Relaxed surfaces of Bi4Se2Te (R-3m)

Miller indices refer to the conventional cell with roughly a = 4.3 Å, c = 40.9 Å. A slab's termination, or an adsorbate's site, needn't be the most stable one. Unless it was free, the lattice is the bulk crystal's, which may come from another functional.

A (0001) slab with Bi2Se2Te beyond the crystal's formula (Bi6Se4Te2), relaxed in r2SCAN+D4:
12
Lattice="4.3373 0 0 -2.1686 3.7562 0 0 0 35.3546" pbc="T T F"
Se 0 0 7.219
Bi 0 2.504 8.648
Te 2.169 1.252 10.745
Bi 0 0 12.798
Se 0 2.504 14.271
Bi 2.169 1.252 16.834
Bi 0 0 18.52
Se 0 2.504 21.084
Bi 2.169 1.252 22.557
Te 0 0 24.609
Bi 0 2.504 26.706
Se 2.169 1.252 28.136

A (0001) slab with Bi2 beyond the crystal's formula (Bi6Se2Te), relaxed in r2SCAN+D4:
9
Lattice="4.3373 0 0 -2.1686 3.7562 0 0 0 29.9934" pbc="T T F"
Bi 0 0 7.274
Bi 0 2.504 8.965
Se 2.169 1.252 11.474
Bi 0 0 12.933
Te 0 2.504 14.997
Bi 2.169 1.252 17.06
Se 0 0 18.52
Bi 0 2.504 21.028
Bi 2.169 1.252 22.719
